Relaxed surfaces of Zr3Zn3N (Fd-3m)

Miller indices refer to the conventional cell with roughly a = 12.1 Å. A slab's termination, or an adsorbate's site, needn't be the most stable one. Unless it was free, the lattice is the bulk crystal's, which may come from another functional.

A (111) slab with Zn8Zr3 beyond the crystal's formula (N5Zn23Zr18), relaxed in r2SCAN:
46
Lattice="8.5429 0 0 -4.2714 7.3984 0 0 0 24.8368" pbc="T T F"
Zn -0.75 2.033 7.607
Zn 5.022 2.033 7.607
Zn 2.136 7.032 7.607
Zr 2.136 1.83 7.67
Zr 0.517 4.634 7.67
Zr 3.755 4.634 7.67
Zn -2.136 6.165 8.141
N 2.136 3.699 8.841
Zn -2.136 3.737 8.956
Zn -4.238 7.379 8.956
Zn -0.033 7.379 8.956
Zn 6.407 1.233 9.784
Zr 0.565 2.792 10.22
Zr 3.706 2.792 10.22
Zr 2.136 5.513 10.22
Zn 2.136 0.376 10.391
Zn -0.742 5.361 10.391
Zn 5.014 5.361 10.391
Zr 4.815 0.314 11.968
Zr 7.999 0.314 11.968
Zr 6.407 3.071 11.968
N 0 2.466 12.418
N 4.271 2.466 12.418
Zn -2.136 6.165 12.418
N 2.136 6.165 12.418
Zr 2.136 1.861 12.869
Zr 0.544 4.618 12.869
Zr 3.728 4.618 12.869
Zn -2.136 4.556 14.446
Zn -3.529 6.97 14.446
Zn -0.742 6.97 14.446
Zr -0.565 2.14 14.616
Zr 4.837 2.14 14.616
Zr 2.136 6.818 14.616
Zn 2.136 3.699 15.052
Zn 2.136 1.195 15.881
Zn -0.033 4.951 15.881
Zn 4.305 4.951 15.881
N 6.407 1.233 15.996
Zn -2.136 6.165 16.696
Zr 4.788 0.298 17.166
Zr 8.026 0.298 17.166
Zn 0.75 2.899 17.23
Zn 3.521 2.899 17.23
Zr 6.407 3.103 17.166
Zn 2.136 5.299 17.23

A (111) slab with Zn6 beyond the crystal's formula (N16Zn54Zr48), relaxed in r2SCAN:
118
Lattice="8.5429 0 0 0 14.7967 0 0 0 28.9505" pbc="T T F"
Zn 2.136 3.619 7.807
N 6.407 3.7 7.795
Zn 4.309 7.484 7.792
Zn 8.506 7.484 7.792
Zn 6.407 11.044 7.781
Zn 0.089 14.776 7.791
Zn 4.183 14.776 7.791
Zn 2.136 1.209 8.276
Zn 6.407 8.659 8.273
Zr 4.842 2.773 8.724
Zr 7.973 2.773 8.724
Zr 6.407 5.517 8.713
Zr 0.542 10.2 8.822
Zr 3.729 10.2 8.822
Zr 2.136 12.911 8.831
Zn 6.407 0.304 8.971
Zn 0.781 5.396 8.957
Zn 3.49 5.396 8.957
Zn 2.136 7.785 8.962
Zn 5.03 12.759 8.981
Zn 7.784 12.759 8.981
Zr 0.541 0.287 10.605
Zr 3.731 0.287 10.605
Zr 2.136 3.064 10.571
Zr 4.805 7.727 10.579
Zr 8.009 7.727 10.579
Zr 6.407 10.498 10.614
N 4.284 2.465 10.934
N 8.53 2.465 10.934
N 6.407 6.157 10.923
Zn 2.136 6.179 11.005
N 0.022 9.884 10.976
N 4.249 9.884 10.976
N 2.136 13.53 10.993
Zn 6.407 13.553 11.031
Zr 6.407 1.857 11.377
Zr 4.825 4.609 11.364
Zr 7.989 4.609 11.364
Zr 2.136 9.278 11.451
Zr 0.544 12.019 11.465
Zr 3.727 12.019 11.465
Zn 2.136 4.572 13.02
Zn 0.758 6.961 13.031
Zn 3.513 6.961 13.031
Zr 0.544 2.143 13.146
Zr 3.727 2.143 13.146
Zr 6.407 6.803 13.133
Zn 6.407 11.978 13.074
Zn 5.032 14.358 13.064
Zn 7.782 14.358 13.064
Zr 4.818 9.556 13.173
Zr 7.997 9.556 13.173
Zr 2.136 14.184 13.191
Zn 6.407 3.694 13.618
Zn 2.136 11.101 13.69
Zn 4.279 4.928 14.437
Zn 8.535 4.928 14.437
N 2.136 1.233 14.475
Zn 6.407 1.233 14.475
Zn 2.136 8.631 14.475
N 6.407 8.631 14.475
Zn 4.279 12.335 14.514
Zn 8.535 12.335 14.514
Zn 2.136 6.161 15.261
Zn 6.407 13.569 15.332
Zr 0.544 0.323 15.804
Zr 3.727 0.323 15.804
Zr 2.136 3.079 15.76
Zr 4.818 7.707 15.778
Zr 7.997 7.707 15.778
Zr 6.407 10.46 15.817
Zn 5.032 2.905 15.886
Zn 7.782 2.905 15.886
Zn 6.407 5.285 15.876
Zn 0.758 10.302 15.919
Zn 3.513 10.302 15.919
Zn 2.136 12.691 15.931
Zr 0.544 5.244 17.485
Zr 3.727 5.244 17.485
Zr 2.136 7.985 17.499
Zr 6.407 0.609 17.574
Zr 4.825 12.654 17.587
Zr 7.989 12.654 17.587
Zn 6.407 3.71 17.92
Zn 2.136 11.084 17.946
N 4.284 0.001 18.016
N 8.53 0.001 18.016
N 2.136 3.733 17.957
N 0.022 7.379 17.975
N 4.249 7.379 17.975
N 6.407 11.106 18.028
Zr 0.541 2.179 18.346
Zr 3.731 2.179 18.346
Zr 6.407 6.765 18.337
Zr 4.805 9.536 18.371
Zr 8.009 9.536 18.371
Zr 2.136 14.199 18.379
Zn 6.407 2.162 19.98
Zn 5.03 4.503 19.97
Zn 7.784 4.503 19.97
Zn 2.136 9.478 19.989
Zn 0.781 11.867 19.993
Zn 3.49 11.867 19.993
Zr 2.136 4.352 20.12
Zr 0.542 7.063 20.128
Zr 3.729 7.063 20.128
Zr 6.407 11.746 20.238
Zr 4.842 14.49 20.227
Zr 7.973 14.49 20.227
Zn 2.136 1.257 20.674
Zn 6.407 8.604 20.678
Zn 2.136 13.644 21.144
Zn 0.089 2.487 21.159
Zn 4.183 2.487 21.159
Zn 6.407 6.219 21.17
Zn 4.309 9.778 21.158
Zn 8.506 9.778 21.158
N 6.407 13.563 21.155

A (111) slab with Zn4 beyond the crystal's formula (N16Zn52Zr48), relaxed in r2SCAN:
116
Lattice="8.5429 0 0 0 14.7967 0 0 0 28.9505" pbc="T T F"
Zn 2.158 3.644 7.824
N 6.399 3.727 7.795
Zn 0.013 7.495 7.807
Zn 6.415 11.033 7.784
Zn 0.084 14.794 7.782
Zn 4.188 14.787 7.794
Zn 2.137 1.224 8.27
Zn 6.42 8.635 8.336
Zr 4.846 2.784 8.726
Zr 7.978 2.791 8.716
Zr 6.433 5.52 8.752
Zr 0.559 10.198 8.836
Zr 3.709 10.188 8.831
Zr 2.13 12.921 8.811
Zn 6.409 0.317 8.964
Zn 0.8 5.403 8.962
Zn 3.513 5.475 8.97
Zn 2.223 7.747 8.959
Zn 5.021 12.751 8.971
Zn 7.787 12.76 8.967
Zr 4.801 7.722 10.546
Zr 0.541 0.296 10.591
Zr 3.735 0.287 10.599
Zr 2.14 3.054 10.581
Zr 7.972 7.737 10.591
Zr 6.394 10.489 10.597
N 4.284 2.469 10.941
N 8.531 2.47 10.933
N 6.416 6.157 10.949
Zn 2.124 6.169 11.025
N 0.026 9.883 10.998
N 4.249 9.883 10.971
N 2.132 13.533 10.976
Zn 6.402 13.559 11.02
Zr 6.411 1.867 11.368
Zr 4.817 4.631 11.356
Zr 8.004 4.61 11.36
Zr 2.146 9.255 11.443
Zr 0.553 12.016 11.453
Zr 3.716 12.017 11.452
Zn 2.14 4.569 13.034
Zn 0.761 6.967 13.046
Zn 3.517 6.96 13.037
Zr 6.409 6.793 13.145
Zn 6.407 11.983 13.066
Zn 5.032 14.358 13.06
Zn 7.782 14.361 13.054
Zr 0.544 2.144 13.151
Zr 3.732 2.148 13.151
Zr 4.824 9.557 13.156
Zr 7.997 9.558 13.176
Zr 2.14 14.191 13.179
Zn 6.409 3.695 13.622
Zn 2.135 11.101 13.685
Zn 8.535 4.93 14.445
N 2.136 1.233 14.475
Zn 6.407 1.233 14.475
Zn 4.279 4.925 14.451
Zn 2.136 8.631 14.475
N 6.407 8.631 14.475
Zn 4.279 12.332 14.506
Zn 8.535 12.338 14.499
Zn 2.136 6.162 15.265
Zn 6.406 13.568 15.329
Zr 0.539 0.318 15.8
Zr 3.727 0.323 15.799
Zr 2.131 3.072 15.772
Zr 4.818 7.705 15.774
Zr 7.99 7.706 15.794
Zr 6.406 10.469 15.805
Zn 5.032 2.902 15.896
Zn 7.783 2.904 15.89
Zn 6.408 5.28 15.885
Zn 0.754 10.303 15.913
Zn 3.51 10.296 15.905
Zn 2.131 12.694 15.917
Zr 0.556 5.246 17.499
Zr 3.719 5.247 17.497
Zr 2.126 8.008 17.507
Zr 6.403 0.599 17.582
Zr 7.998 12.632 17.594
Zr 4.81 12.653 17.59
Zn 6.412 3.703 17.93
Zn 2.148 11.094 17.925
N 2.139 3.729 17.975
N 0.022 7.379 17.98
N 4.246 7.38 17.952
N 6.398 11.106 18.001
N 4.283 14.793 18.018
N 8.53 14.793 18.01
Zr 0.537 2.18 18.351
Zr 3.731 2.17 18.36
Zr 6.42 6.774 18.354
Zr 4.843 9.525 18.359
Zr 8.013 9.541 18.404
Zr 2.132 14.209 18.369
Zn 6.406 2.149 19.986
Zn 5.028 4.503 19.984
Zn 7.794 4.511 19.979
Zn 2.049 9.516 19.992
Zn 0.759 11.788 19.98
Zn 3.472 11.86 19.988
Zr 2.141 4.342 20.139
Zr 0.563 7.075 20.119
Zr 3.713 7.065 20.115
Zr 6.381 11.743 20.198
Zr 4.836 14.471 20.234
Zr 7.968 14.479 20.225
Zn 6.394 8.628 20.615
Zn 2.135 1.243 20.681
Zn 4.258 9.768 21.143
Zn 2.114 13.619 21.126
Zn 0.083 2.476 21.157
Zn 4.187 2.469 21.168
Zn 6.399 6.23 21.166
N 6.416 13.536 21.156

A (111) slab with N2Zn8 beyond the crystal's formula (N18Zn56Zr48), relaxed in r2SCAN:
122
Lattice="8.5429 0 0 0 14.7967 0 0 0 30.5598" pbc="T T F"
Zn 2.136 6.168 7.861
Zn 0.079 0.037 8.608
Zn 4.192 0.037 8.608
Zn 2.136 3.65 8.552
N 6.407 3.702 8.6
Zn 4.31 7.425 8.554
Zn 8.505 7.425 8.554
Zn 6.407 11.006 8.61
N 2.136 11.092 8.601
Zn 2.136 1.262 9.088
Zn 6.407 8.598 9.078
Zr 4.845 2.785 9.538
Zr 7.969 2.785 9.538
Zr 6.407 5.523 9.53
Zr 0.558 10.197 9.535
Zr 3.713 10.197 9.535
Zr 2.136 12.897 9.548
Zn 6.407 0.32 9.782
Zn 0.716 5.345 9.835
Zn 3.555 5.345 9.835
Zn 2.136 7.808 9.837
Zn 5.058 12.783 9.785
Zn 7.757 12.783 9.785
Zr 0.528 0.3 11.394
Zr 3.743 0.3 11.394
Zr 2.136 3.074 11.393
Zr 4.807 7.711 11.391
Zr 8.007 7.711 11.391
Zr 6.407 10.494 11.393
N 4.285 2.462 11.755
N 8.529 2.462 11.755
Zn 2.136 6.165 11.817
N 6.407 6.155 11.755
N 0.005 9.879 11.752
N 4.266 9.879 11.752
N 2.136 13.551 11.754
Zn 6.407 13.56 11.843
Zr 6.407 1.853 12.2
Zr 4.826 4.607 12.202
Zr 7.988 4.607 12.202
Zr 2.136 9.286 12.207
Zr 0.547 12.019 12.206
Zr 3.725 12.019 12.206
Zn 2.136 4.574 13.854
Zn 0.759 6.959 13.855
Zn 3.512 6.959 13.855
Zn 6.407 11.973 13.861
Zn 5.03 14.36 13.86
Zn 7.785 14.36 13.86
Zr 0.544 2.154 13.964
Zr 3.727 2.154 13.964
Zr 6.407 6.788 13.958
Zr 4.821 9.543 13.959
Zr 7.993 9.543 13.959
Zr 2.136 14.199 13.964
Zn 6.407 3.696 14.447
Zn 2.136 11.101 14.461
N 2.136 1.233 15.28
Zn 6.407 1.233 15.28
Zn 4.272 4.93 15.276
Zn 8.542 4.93 15.276
Zn 2.136 8.631 15.28
N 6.407 8.631 15.28
Zn 4.272 12.333 15.284
Zn 8.542 12.333 15.284
Zn 2.136 6.162 16.098
Zn 6.407 13.567 16.113
Zr 0.544 0.312 16.596
Zr 3.727 0.312 16.596
Zr 2.136 3.064 16.595
Zr 4.821 7.72 16.601
Zr 7.993 7.72 16.601
Zr 6.407 10.475 16.601
Zn 5.03 2.903 16.7
Zn 7.785 2.903 16.7
Zn 6.407 5.29 16.699
Zn 0.759 10.304 16.705
Zn 3.512 10.304 16.705
Zn 2.136 12.689 16.705
Zr 6.407 0.614 18.36
Zr 0.547 5.244 18.354
Zr 3.725 5.244 18.354
Zr 2.136 7.977 18.353
Zr 4.826 12.656 18.358
Zr 7.988 12.656 18.358
Zn 6.407 3.702 18.717
Zn 2.136 11.097 18.743
N 4.285 0.005 18.804
N 8.529 0.005 18.804
N 2.136 3.712 18.805
N 0.005 7.384 18.808
N 4.266 7.384 18.808
N 6.407 11.108 18.805
Zr 0.528 2.166 19.166
Zr 3.743 2.166 19.166
Zr 6.407 6.769 19.167
Zr 4.807 9.552 19.169
Zr 8.007 9.552 19.169
Zr 2.136 14.189 19.166
Zn 2.136 9.455 20.722
Zn 0.716 11.918 20.725
Zn 3.555 11.918 20.725
Zn 6.407 2.146 20.778
Zn 5.058 4.479 20.774
Zn 7.757 4.479 20.774
Zr 2.136 4.366 21.012
Zr 0.558 7.066 21.024
Zr 3.713 7.066 21.024
Zr 6.407 11.74 21.03
Zr 4.845 14.478 21.021
Zr 7.969 14.478 21.021
Zn 2.136 1.204 21.472
Zn 6.407 8.665 21.481
Zn 6.407 6.257 21.95
Zn 0.079 2.429 21.952
Zn 4.192 2.429 21.952
N 2.136 6.171 21.959
Zn 4.31 9.838 22.005
Zn 8.505 9.838 22.005
Zn 2.136 13.612 22.007
N 6.407 13.56 21.96
Zn 2.136 11.095 22.699

A (111) slab with Zn6Zr3 beyond the crystal's formula (N7Zn27Zr24), relaxed in r2SCAN:
58
Lattice="8.5429 0 0 -4.2714 7.3984 0 0 0 28.9505" pbc="T T F"
Zn 4.32 0.028 7.785
Zn 8.495 0.028 7.785
Zn 6.407 3.644 7.785
Zn 6.407 1.233 8.262
Zr 0.55 2.784 8.809
Zr 3.722 2.784 8.809
Zr 2.136 5.53 8.809
Zn 2.136 0.363 8.955
Zn -0.753 5.367 8.955
Zn 5.025 5.367 8.955
Zr 4.817 0.315 10.587
Zr 7.998 0.315 10.587
Zr 6.407 3.069 10.587
N 0.026 2.481 10.964
N 4.246 2.481 10.964
N 2.136 6.136 10.964
Zn -2.136 6.165 10.998
Zr 2.136 1.87 11.433
Zr 0.552 4.614 11.433
Zr 3.72 4.614 11.433
Zn -2.136 4.577 13.04
Zn -3.511 6.959 13.04
Zn -0.76 6.959 13.04
Zr -0.547 2.15 13.159
Zr 4.818 2.15 13.159
Zr 2.136 6.797 13.159
Zn 2.136 3.699 13.666
Zn 2.136 1.233 14.475
N 6.407 1.233 14.475
Zn 0 4.932 14.475
Zn 4.271 4.932 14.475
Zn -2.136 6.165 15.285
Zr 4.818 0.316 15.792
Zr 7.996 0.316 15.792
Zr 6.407 3.068 15.792
Zn 0.76 2.905 15.911
Zn 3.511 2.905 15.911
Zn 2.136 5.287 15.911
Zr 2.136 0.596 17.517
Zr -0.552 5.251 17.517
Zr 4.823 5.251 17.517
N -2.136 3.729 17.987
Zn 2.136 3.699 17.952
N -4.246 7.384 17.987
N -0.026 7.384 17.987
Zr -0.545 2.151 18.364
Zr 4.817 2.151 18.364
Zr 2.136 6.795 18.364
Zn 2.136 2.103 19.995
Zn 0.753 4.497 19.995
Zn 3.518 4.497 19.995
Zr -2.136 4.334 20.141
Zr -3.722 7.081 20.141
Zr -0.55 7.081 20.141
Zn 6.407 1.233 20.688
Zn -0.048 2.438 21.165
Zn 4.32 2.438 21.165
Zn 2.136 6.221 21.165

A (111) slab with Zn10Zr6 beyond the crystal's formula (N14Zn52Zr48), relaxed in r2SCAN:
114
Lattice="8.5429 0 0 0 14.7967 0 0 0 28.9505" pbc="T T F"
Zn 0.05 0.042 7.788
Zn 4.223 0.036 7.792
Zn 2.168 3.677 7.81
Zn 8.54 7.437 7.805
Zn 6.4 11.032 7.79
Zn 2.136 1.254 8.259
Zn 6.406 8.608 8.331
Zr 4.811 2.788 8.812
Zr 8.008 2.801 8.804
Zr 6.427 5.521 8.832
Zr 0.547 10.169 8.818
Zr 3.697 10.18 8.825
Zr 2.13 12.936 8.796
Zn 7.787 12.765 8.945
Zn 6.408 0.377 8.953
Zn 0.772 5.376 8.963
Zn 3.544 5.454 8.962
Zn 2.22 7.726 8.957
Zn 5.014 12.763 8.952
Zr 4.811 7.703 10.535
Zr 0.546 0.323 10.581
Zr 3.732 0.314 10.584
Zr 2.138 3.061 10.603
Zr 7.968 7.719 10.601
Zr 6.394 10.455 10.577
N 4.293 2.486 10.972
N 8.516 2.486 10.966
N 6.408 6.133 10.978
Zn 2.126 6.154 11.019
N 0.027 9.874 10.985
N 4.242 9.876 10.963
N 2.133 13.535 10.952
Zn 6.407 13.569 10.992
Zr 6.409 1.885 11.425
Zr 4.815 4.632 11.429
Zr 8.005 4.617 11.433
Zr 2.142 9.248 11.427
Zr 0.559 12.004 11.42
Zr 3.712 12.013 11.426
Zn 3.515 6.96 13.045
Zn 6.409 11.979 13.035
Zn 5.033 14.357 13.038
Zn 7.784 14.361 13.033
Zn 2.139 4.575 13.055
Zn 0.763 6.964 13.053
Zr 4.825 9.549 13.143
Zr 2.14 14.202 13.149
Zr 0.545 2.153 13.167
Zr 3.73 2.153 13.164
Zr 6.409 6.792 13.164
Zr 8 9.553 13.169
Zn 6.406 3.701 13.669
Zn 2.135 11.095 13.662
N 2.136 1.233 14.475
Zn 6.407 1.233 14.475
Zn 4.272 4.93 14.486
Zn 8.541 4.937 14.483
Zn 2.136 8.631 14.475
N 6.407 8.631 14.475
Zn 0 12.333 14.464
Zn 4.274 12.325 14.468
Zn 2.137 6.167 15.288
Zn 6.408 13.562 15.281
Zr 0.541 0.313 15.787
Zr 3.726 0.313 15.783
Zr 2.131 3.061 15.802
Zr 4.814 7.71 15.782
Zr 7.99 7.714 15.807
Zr 6.406 10.471 15.787
Zn 5.03 2.902 15.917
Zn 7.782 2.906 15.912
Zn 6.406 5.284 15.916
Zn 0.757 10.303 15.905
Zn 3.508 10.299 15.897
Zn 2.132 12.688 15.895
Zr 6.406 0.581 17.526
Zr 0.56 5.249 17.525
Zr 3.713 5.258 17.53
Zr 2.129 8.015 17.524
Zr 4.809 12.646 17.518
Zr 7.999 12.631 17.522
Zn 2.145 11.109 17.932
N 2.138 3.727 17.999
Zn 6.408 3.693 17.958
N 0.029 7.387 17.987
N 4.244 7.389 17.966
N 6.407 11.13 17.972
N 4.298 14.777 17.985
N 8.522 14.776 17.979
Zr 4.847 9.544 18.349
Zr 2.133 14.202 18.347
Zr 3.726 2.143 18.37
Zr 0.54 2.152 18.367
Zr 6.421 6.808 18.373
Zr 8.003 9.56 18.416
Zn 6.406 2.089 19.997
Zn 5.027 4.497 20.005
Zn 7.8 4.5 19.998
Zn 2.051 9.536 19.993
Zn 0.728 11.809 19.989
Zn 3.499 11.886 19.987
Zr 0.574 7.083 20.126
Zr 3.725 7.093 20.132
Zr 6.388 11.741 20.118
Zr 4.806 14.462 20.146
Zr 8.004 14.475 20.139
Zr 2.142 4.327 20.154
Zn 6.408 8.655 20.619
Zn 2.135 1.212 20.691
Zn 4.274 9.826 21.146
Zn 2.104 13.586 21.141
Zn 0.049 2.43 21.158
Zn 4.222 2.425 21.162
Zn 6.414 6.23 21.16

A (111) slab with N3ZnZr6 beyond the crystal's formula (N11Zn25Zr30), relaxed in r2SCAN:
66
Lattice="8.5429 0 0 -4.2714 7.3984 0 0 0 29.8202" pbc="T T F"
Zr 0.578 2.8 7.576
Zr 3.694 2.8 7.576
Zr 2.136 5.498 7.576
Zn 6.407 1.233 7.68
N 2.136 1.217 7.889
N -0.014 4.94 7.889
N 4.285 4.94 7.889
Zr -2.136 4.353 8.378
Zr -3.705 7.071 8.378
Zr -0.566 7.071 8.378
Zn -0.774 2.019 9.924
Zn 5.046 2.019 9.924
Zn 2.136 7.059 9.924
Zr 2.136 1.84 10.139
Zr 0.526 4.629 10.139
Zr 3.745 4.629 10.139
Zn -2.136 6.165 10.595
Zn 4.281 0.006 11.414
Zn 8.533 0.006 11.414
N 2.136 3.699 11.415
Zn 6.407 3.688 11.414
Zn 6.407 1.233 12.241
Zr 0.542 2.779 12.731
Zr 3.73 2.779 12.731
Zr 2.136 5.54 12.731
Zn 2.136 0.348 12.859
Zn -0.767 5.375 12.859
Zn 5.038 5.375 12.859
Zr 4.813 0.313 14.484
Zr 8.001 0.313 14.484
Zr 6.407 3.073 14.484
N 0 2.466 14.91
N 4.271 2.466 14.91
Zn -2.136 6.165 14.91
N 2.136 6.165 14.91
Zr 2.136 1.859 15.336
Zr 0.542 4.619 15.336
Zr 3.73 4.619 15.336
Zn -2.136 4.584 16.961
Zn -3.505 6.956 16.961
Zn -0.767 6.956 16.961
Zr -0.542 2.153 17.089
Zr 4.813 2.153 17.089
Zr 2.136 6.791 17.089
Zn 2.136 3.699 17.58
Zn 2.136 1.244 18.406
N 6.407 1.233 18.405
Zn 0.01 4.927 18.406
Zn 4.262 4.927 18.406
Zn -2.136 6.165 19.226
Zr 4.797 0.304 19.681
Zr 8.017 0.304 19.681
Zr 6.407 3.092 19.681
Zn 0.774 2.913 19.896
Zn 3.497 2.913 19.896
Zn 2.136 5.271 19.896
Zr 2.136 0.579 21.442
Zr -0.566 5.259 21.442
Zr 4.838 5.259 21.442
N -2.136 3.715 21.931
N -4.258 7.39 21.931
N -0.014 7.39 21.931
Zn 2.136 3.699 22.14
Zr -0.578 2.133 22.244
Zr 4.849 2.133 22.244
Zr 2.136 6.832 22.244

A (111) slab with Zn2 beyond the crystal's formula (N16Zn50Zr48), relaxed in r2SCAN:
114
Lattice="8.5429 0 0 0 14.7967 0 0 0 28.9505" pbc="T T F"
Zn 2.154 3.636 7.827
N 6.399 3.716 7.794
Zn 0.01 7.51 7.821
Zn 0.085 14.746 7.808
Zn 4.195 14.749 7.814
Zn 2.139 1.204 8.275
Zn 6.421 8.698 8.385
Zr 4.846 2.772 8.729
Zr 7.98 2.779 8.715
Zr 6.432 5.505 8.749
Zr 3.716 10.189 8.837
Zr 2.141 12.917 8.833
Zr 0.584 10.21 8.855
Zn 6.411 0.296 8.965
Zn 0.796 5.406 8.957
Zn 3.51 5.481 8.97
Zn 2.22 7.76 8.959
Zn 5.085 12.703 8.975
Zn 7.722 12.696 8.969
Zr 4.801 7.745 10.54
Zr 0.548 0.297 10.608
Zr 3.723 0.286 10.613
Zr 2.142 3.056 10.57
Zr 7.961 7.757 10.581
Zr 6.394 10.491 10.557
N 4.287 2.473 10.942
N 8.532 2.471 10.931
N 6.416 6.16 10.948
Zn 2.124 6.164 11.024
N 0.028 9.887 11.004
N 4.252 9.886 10.975
N 2.132 13.532 11.005
Zn 6.41 13.573 11.039
Zr 6.411 1.856 11.361
Zr 4.821 4.632 11.353
Zr 7.999 4.606 11.352
Zr 2.15 9.263 11.44
Zr 3.735 12.011 11.447
Zr 0.535 12.016 11.459
Zn 2.14 4.563 13.029
Zn 0.76 6.966 13.042
Zn 3.515 6.962 13.037
Zr 0.545 2.137 13.147
Zr 3.732 2.14 13.147
Zr 6.406 6.802 13.144
Zn 6.405 11.981 13.073
Zn 5.03 14.352 13.069
Zn 7.786 14.357 13.069
Zr 4.821 9.557 13.16
Zr 8.003 9.561 13.174
Zr 2.14 14.178 13.192
Zn 6.41 3.696 13.617
Zn 2.136 11.102 13.693
Zn 4.28 4.926 14.441
Zn 8.535 4.93 14.434
N 2.136 1.233 14.475
Zn 6.407 1.233 14.475
Zn 2.136 8.631 14.475
N 6.407 8.631 14.475
Zn 4.279 12.333 14.516
Zn 8.534 12.337 14.509
Zn 2.135 6.161 15.258
Zn 6.405 13.567 15.333
Zr 0.54 0.326 15.804
Zr 3.726 0.329 15.803
Zr 2.131 3.085 15.759
Zr 4.811 7.701 15.777
Zr 7.993 7.706 15.791
Zr 6.409 10.46 15.806
Zn 5.029 2.906 15.882
Zn 7.785 2.91 15.881
Zn 6.409 5.282 15.877
Zn 0.757 10.301 15.913
Zn 3.511 10.297 15.909
Zn 2.132 12.7 15.921
Zr 3.737 5.247 17.492
Zr 0.536 5.252 17.504
Zr 2.121 7.999 17.511
Zr 6.403 0.61 17.59
Zr 7.993 12.631 17.598
Zr 4.816 12.657 17.598
N 2.139 3.731 17.946
Zn 6.404 3.69 17.912
N 4.244 7.376 17.947
Zn 2.148 11.098 17.926
N 0.02 7.377 17.975
N 6.399 11.102 18.002
N 4.283 14.792 18.019
N 8.527 14.79 18.008
Zr 0.548 2.18 18.338
Zr 3.724 2.17 18.343
Zr 6.42 6.772 18.393
Zr 4.854 9.506 18.37
Zr 8.014 9.518 18.41
Zr 2.129 14.207 18.381
Zn 6.404 2.17 19.985
Zn 5.092 4.566 19.981
Zn 7.729 4.56 19.975
Zn 2.051 9.503 19.992
Zn 0.761 11.782 19.981
Zn 3.476 11.857 19.993
Zr 2.13 4.346 20.118
Zr 0.555 7.073 20.114
Zr 3.688 7.053 20.096
Zr 6.383 11.758 20.201
Zr 4.834 14.484 20.236
Zr 7.968 14.491 20.221
Zn 6.394 8.564 20.566
Zn 2.133 1.262 20.676
Zn 0.076 2.514 21.136
Zn 4.187 2.517 21.143
Zn 4.262 9.753 21.129
Zn 2.118 13.627 21.123
N 6.415 13.547 21.157

A (111) slab with Zn6Zr6 beyond the crystal's formula (N14Zn48Zr48), relaxed in r2SCAN:
110
Lattice="8.5429 0 0 0 14.7967 0 0 0 28.9505" pbc="T T F"
Zn 4.318 7.392 7.816
Zn 8.496 7.392 7.816
Zn 6.407 11.112 7.832
Zn 6.407 8.653 8.267
Zn 2.136 1.219 8.377
Zr 6.407 5.531 8.802
Zr 0.514 10.184 8.805
Zr 3.757 10.184 8.805
Zr 4.83 2.805 8.857
Zr 7.984 2.805 8.857
Zr 2.136 12.879 8.854
Zn 6.407 0.309 9.038
Zn 0.818 5.309 8.957
Zn 3.454 5.309 8.957
Zn 2.136 7.774 8.957
Zn 5.014 12.868 8.957
Zn 7.8 12.868 8.957
Zr 0.572 0.322 10.52
Zr 3.699 0.322 10.52
Zr 2.136 3.048 10.519
Zr 4.815 7.71 10.59
Zr 7.999 7.71 10.59
Zr 6.407 10.44 10.607
N 4.301 2.473 10.982
N 8.514 2.473 10.982
N 6.407 6.134 10.969
Zn 2.136 6.194 11.012
N 0.024 9.888 10.972
N 4.248 9.888 10.972
N 2.136 13.53 10.994
Zn 6.407 13.522 11.047
Zr 6.407 1.846 11.423
Zr 4.817 4.611 11.426
Zr 7.997 4.611 11.426
Zr 2.136 9.297 11.414
Zr 0.532 12.032 11.422
Zr 3.74 12.032 11.422
Zn 2.136 4.577 13.039
Zn 0.757 6.959 13.044
Zn 3.514 6.959 13.044
Zr 0.547 2.152 13.147
Zr 3.725 2.152 13.147
Zn 6.407 11.963 13.067
Zn 5.029 14.364 13.055
Zn 7.785 14.364 13.055
Zr 6.407 6.799 13.155
Zr 4.808 9.547 13.168
Zr 8.007 9.547 13.168
Zr 2.136 14.196 13.161
Zn 6.407 3.695 13.67
Zn 2.136 11.102 13.672
N 2.136 1.233 14.475
Zn 6.407 1.233 14.475
Zn 0.003 4.928 14.469
Zn 4.268 4.928 14.469
Zn 2.136 8.631 14.475
N 6.407 8.631 14.475
Zn 0.003 12.335 14.482
Zn 4.268 12.335 14.482
Zn 2.136 6.161 15.279
Zn 6.407 13.568 15.28
Zr 0.547 0.314 15.804
Zr 3.725 0.314 15.804
Zr 2.136 3.067 15.789
Zr 4.808 7.716 15.783
Zr 8.007 7.716 15.783
Zr 6.407 10.464 15.796
Zn 5.029 2.898 15.896
Zn 7.785 2.898 15.896
Zn 6.407 5.3 15.883
Zn 0.757 10.304 15.906
Zn 3.514 10.304 15.906
Zn 2.136 12.686 15.912
Zr 6.407 0.62 17.528
Zr 0.532 5.231 17.528
Zr 3.74 5.231 17.528
Zr 2.136 7.966 17.536
Zr 4.817 12.652 17.525
Zr 7.997 12.652 17.525
Zn 6.407 3.741 17.903
Zn 2.136 11.069 17.939
N 2.136 3.733 17.957
N 0.024 7.375 17.979
N 4.248 7.375 17.979
N 6.407 11.128 17.981
N 4.301 14.79 17.969
N 8.514 14.79 17.969
Zr 6.407 6.823 18.344
Zr 0.572 2.144 18.43
Zr 3.699 2.144 18.43
Zr 4.815 9.553 18.361
Zr 7.999 9.553 18.361
Zr 2.136 14.215 18.431
Zn 6.407 2.157 19.913
Zn 5.014 4.395 19.994
Zn 7.8 4.395 19.994
Zn 2.136 9.488 19.994
Zn 0.818 11.954 19.993
Zn 3.454 11.954 19.993
Zr 2.136 4.384 20.096
Zr 0.514 7.079 20.146
Zr 3.757 7.079 20.146
Zr 6.407 11.732 20.149
Zr 4.83 14.458 20.093
Zr 7.984 14.458 20.093
Zn 2.136 1.247 20.573
Zn 6.407 8.61 20.684
Zn 6.407 6.151 21.119
Zn 4.318 9.87 21.135
Zn 8.496 9.87 21.135
